Relaxed structures from a DFT study of the Σ3 (441)/(225)[1-10] asymmetric tilt grain boundary in bcc Ta

They can include metastable forms and reference structures, such as a clean host or a free molecule. Learned potentials proposed many of the starting structures, and made any amorphous part.

One form of the boundary (Ta178), relaxed in r2SCAN:
178
Lattice="9.3474 0 -0.0008 2.3369 13.4242 -0.0031 2.4267 4.1092 26.0523" pbc="T T T"
Ta 3.467 0.762 0.028
Ta 3.493 12.601 0.17
Ta 5.848 11.03 0.418
Ta 10.513 11.003 0.4
Ta 3.532 9.308 0.742
Ta 8.176 9.343 0.671
Ta 5.877 7.734 0.933
Ta 10.503 7.748 0.979
Ta 8.212 6.141 1.324
Ta 3.494 6.184 1.337
Ta 5.813 4.439 1.604
Ta 1.185 4.464 1.607
Ta 8.174 2.909 1.809
Ta 3.482 2.857 1.92
Ta 1.177 1.257 2.223
Ta 5.795 1.251 2.15
Ta 10.483 13.054 2.391
Ta 8.219 11.434 2.508
Ta 3.388 11.402 2.647
Ta 5.784 9.716 2.875
Ta 10.546 9.804 2.935
Ta 5.766 12.782 2.995
Ta 5.939 6.525 3.384
Ta 10.418 6.541 3.464
Ta 8.261 8.357 3.577
Ta 3.494 4.872 3.791
Ta 8.16 4.961 3.856
Ta 3.532 7.945 3.912
Ta 8.159 1.692 4.172
Ta 3.446 1.755 4.51
Ta 5.87 3.328 4.474
Ta 1.09 3.399 4.517
Ta 8.183 13.515 4.683
Ta 3.355 13.45 4.756
Ta 7.298 10.815 5.008
Ta 4.177 10.617 5.139
Ta 10.366 11.616 5.177
Ta 6.061 8.432 5.515
Ta 10.591 8.713 5.531
Ta 5.041 5.945 5.932
Ta 2.109 6.071 5.951
Ta 5.758 12.866 6.088
Ta 8.317 6.467 6.329
Ta 8.174 3.64 6.362
Ta 3.499 3.669 6.471
Ta 10.462 14.149 6.569
Ta 3.62 8.398 6.991
Ta 8.342 9.24 7.035
Ta 5.269 1.543 7.215
Ta 1.681 1.529 7.258
Ta 8.252 12.173 7.342
Ta 3.376 12.085 7.372
Ta 5.992 4.306 7.918
Ta 10.403 4.344 7.873
Ta 5.827 10.341 7.89
Ta 6.022 7.334 8.208
Ta 10.501 7.338 8.216
Ta 10.667 10.174 8.353
Ta 3.546 5.612 8.682
Ta 5.859 13.092 8.831
Ta 10.525 12.925 8.871
Ta 8.218 2.452 8.973
Ta 3.521 2.598 9.155
Ta 8.223 5.333 9.258
Ta 8.254 8.148 9.596
Ta 3.567 8.191 9.715
Ta 3.605 10.985 9.927
Ta 8.18 10.972 9.857
Ta 3.519 13.864 10.128
Ta 8.218 13.864 10.131
Ta 10.507 3.258 10.45
Ta 5.908 3.261 10.462
Ta 5.86 6.1 10.716
Ta 10.602 6.069 10.729
Ta 10.525 8.947 10.994
Ta 5.947 8.99 10.952
Ta 5.891 11.827 11.334
Ta 10.547 11.783 11.357
Ta 5.88 14.642 11.62
Ta 10.555 14.632 11.621
Ta 3.537 4.121 11.812
Ta 8.223 4.073 11.844
Ta 8.221 6.916 12.161
Ta 3.567 6.955 12.174
Ta 3.561 9.772 12.453
Ta 8.211 9.776 12.471
Ta 3.553 12.643 12.738
Ta 8.219 12.628 12.739
Ta 3.549 15.476 13.024
Ta 8.223 15.476 13.024
Ta 5.889 4.9 13.315
Ta 10.556 4.884 13.315
Ta 5.898 7.752 13.582
Ta 10.548 7.756 13.6
Ta 5.888 10.611 13.892
Ta 10.541 10.573 13.879
Ta 10.572 13.407 14.242
Ta 5.886 13.455 14.209
Ta 3.554 2.896 14.432
Ta 8.229 2.886 14.433
Ta 3.562 5.745 14.696
Ta 8.218 5.701 14.719
Ta 8.162 8.538 15.101
Ta 3.584 8.58 15.059
Ta 8.248 11.428 15.337
Ta 3.507 11.459 15.325
Ta 3.602 14.27 15.604
Ta 8.201 14.267 15.592
Ta 5.891 3.663 15.923
Ta 10.59 3.664 15.926
Ta 10.503 6.543 16.126
Ta 5.928 6.555 16.196
Ta 10.542 9.337 16.338
Ta 5.854 9.38 16.457
Ta 5.886 12.195 16.796
Ta 10.588 14.93 16.898
Ta 5.891 15.076 17.08
Ta 8.25 4.435 17.223
Ta 3.584 4.603 17.182
Ta 10.563 11.916 17.371
Ta 3.442 7.354 17.7
Ta 3.608 10.189 17.837
Ta 8.087 10.194 17.846
Ta 8.117 13.222 18.136
Ta 8.281 7.187 18.163
Ta 3.706 13.183 18.181
Ta 5.857 5.355 18.712
Ta 10.733 5.443 18.682
Ta 8.84 15.985 18.838
Ta 12.428 15.999 18.795
Ta 5.766 8.287 19.018
Ta 10.489 9.13 19.062
Ta 3.647 3.379 19.484
Ta 10.61 13.859 19.582
Ta 5.792 11.061 19.724
Ta 5.935 13.888 19.691
Ta 8.351 4.662 19.965
Ta 12 11.457 20.103
Ta 9.067 11.583 20.121
Ta 3.518 8.815 20.522
Ta 8.048 9.096 20.539
Ta 3.742 5.912 20.876
Ta 9.932 6.911 20.914
Ta 6.811 6.712 21.045
Ta 10.754 4.077 21.297
Ta 5.926 4.013 21.371
Ta 13.018 14.128 21.536
Ta 10.663 15.773 21.544
Ta 8.239 14.2 21.58
Ta 5.95 15.836 21.881
Ta 10.576 9.583 22.142
Ta 5.949 12.567 22.197
Ta 10.615 12.655 22.263
Ta 5.848 9.171 22.477
Ta 3.691 10.987 22.589
Ta 8.17 11.003 22.669
Ta 8.343 4.746 23.058
Ta 3.563 7.724 23.119
Ta 8.325 7.812 23.179
Ta 10.721 6.126 23.407
Ta 5.889 6.094 23.546
Ta 3.625 4.474 23.663
Ta 12.932 16.271 23.83
Ta 8.314 16.277 23.903
Ta 10.627 14.671 24.134
Ta 5.935 14.619 24.244
Ta 8.296 13.088 24.449
Ta 12.923 13.063 24.446
Ta 10.614 11.344 24.716
Ta 5.897 11.387 24.729
Ta 3.606 9.78 25.074
Ta 8.232 9.794 25.12
Ta 10.577 8.219 25.311
Ta 5.933 8.185 25.382
Ta 8.26 6.498 25.635
Ta 3.596 6.525 25.654
Ta 10.616 4.927 25.884
Ta 10.641 16.766 26.026
